Relaxed surfaces of Rh2InAl (P4/mmm)

Miller indices refer to the conventional cell with roughly a = 3.0 Å, c = 6.5 Å. A slab's termination, or an adsorbate's site, needn't be the most stable one. Unless it was free, the lattice is the bulk crystal's, which may come from another functional.

A (001) slab (4 Al, 4 In and 8 Rh atoms), relaxed in RPBE:
16
Lattice="4.3033 0 0 0 4.3033 0 0 0 27.8098" pbc="T T F"
In 2.152 0 7.437
Rh 0 0 9.136
Rh 2.152 2.152 9.136
Al 0 2.152 10.485
Al 2.152 0 10.593
Rh 0 0 12.081
Rh 2.152 2.152 12.081
In 2.152 0 13.918
In 0 2.152 13.892
Rh 0 0 15.728
Rh 2.152 2.152 15.728
Al 0 2.152 17.216
Al 2.152 0 17.325
Rh 0 0 18.673
Rh 2.152 2.152 18.673
In 0 2.152 20.373

A (001) slab with H added as an adsorbate (8 Al, 1 H, 8 In and 16 Rh atoms), relaxed in RPBE with the first 22 atoms held:
33
Lattice="4.3033 4.3033 0 -4.3033 4.3033 0 0 0 27.8098" pbc="T T F"
In -2.152 4.303 6.187
In 2.152 4.303 6.187
Rh 0 0 7.886
Rh -2.152 2.152 7.886
Rh 2.152 2.152 7.886
Rh 0 4.303 7.886
Al 0 2.152 9.235
Al 0 6.455 9.235
Al -2.152 4.303 9.343
Al 2.152 4.303 9.343
Rh 0 0 10.831
Rh -2.152 2.152 10.831
Rh 2.152 2.152 10.831
Rh 0 4.303 10.831
In 0 2.152 12.642
In 0 6.455 12.642
In -2.152 4.303 12.668
In 2.152 4.303 12.668
Rh 0 0 14.478
Rh -2.152 2.152 14.478
Rh 2.152 2.152 14.478
Rh 0 4.303 14.478
Al -0.004 2.156 15.965
Al -2.16 4.312 16.016
Al 0.006 6.449 15.963
Al 2.151 4.304 16.055
Rh 2.154 2.162 17.409
Rh 4.292 4.301 17.409
Rh -2.163 2.18 17.485
Rh -0.028 4.315 17.485
H -1.629 3.781 18.047
In 0.078 2.074 19.153
In -0.035 6.49 19.154

A (001) slab with H added as an adsorbate (8 Al, 1 H, 8 In and 16 Rh atoms), relaxed in RPBE with the first 22 atoms held:
33
Lattice="4.3033 4.3033 0 -4.3033 4.3033 0 0 0 27.8098" pbc="T T F"
In -2.152 4.303 6.187
In 2.152 4.303 6.187
Rh 0 0 7.886
Rh -2.152 2.152 7.886
Rh 2.152 2.152 7.886
Rh 0 4.303 7.886
Al 0 2.152 9.235
Al 0 6.455 9.235
Al -2.152 4.303 9.343
Al 2.152 4.303 9.343
Rh 0 0 10.831
Rh -2.152 2.152 10.831
Rh 2.152 2.152 10.831
Rh 0 4.303 10.831
In 0 2.152 12.642
In 0 6.455 12.642
In -2.152 4.303 12.668
In 2.152 4.303 12.668
Rh 0 0 14.478
Rh -2.152 2.152 14.478
Rh 2.152 2.152 14.478
Rh 0 4.303 14.478
Al -2.152 4.303 15.917
Al 0 2.152 15.972
Al 0 6.455 15.972
Al 2.152 4.303 16.128
Rh -2.152 2.209 17.459
Rh -4.246 4.303 17.459
Rh -0.057 4.303 17.459
Rh -2.152 6.398 17.459
H -2.152 4.303 17.858
In 0 2.152 19.159
In 0 6.455 19.159

A (001) slab with H added as an adsorbate (8 Al, 1 H, 8 In and 16 Rh atoms), relaxed in RPBE with the first 22 atoms held:
33
Lattice="4.3033 4.3033 0 -4.3033 4.3033 0 0 0 27.8098" pbc="T T F"
In -2.152 4.303 6.187
In 2.152 4.303 6.187
Rh 0 0 7.886
Rh -2.152 2.152 7.886
Rh 2.152 2.152 7.886
Rh 0 4.303 7.886
Al 0 2.152 9.235
Al 0 6.455 9.235
Al -2.152 4.303 9.343
Al 2.152 4.303 9.343
Rh 0 0 10.831
Rh -2.152 2.152 10.831
Rh 2.152 2.152 10.831
Rh 0 4.303 10.831
In 0 2.152 12.642
In 0 6.455 12.642
In -2.152 4.303 12.668
In 2.152 4.303 12.668
Rh 0 0 14.478
Rh -2.152 2.152 14.478
Rh 2.152 2.152 14.478
Rh 0 4.303 14.478
Al 0.006 2.152 15.957
Al -0.006 6.455 15.957
Al -2.152 4.311 16.066
Al 2.152 4.3 16.062
Rh -0.001 0.001 17.416
Rh -2.152 2.153 17.383
Rh 0.001 4.304 17.416
Rh 2.152 2.159 17.464
In -0.117 2.149 19.122
H 2.152 2.199 19.114
In 0.117 6.452 19.122
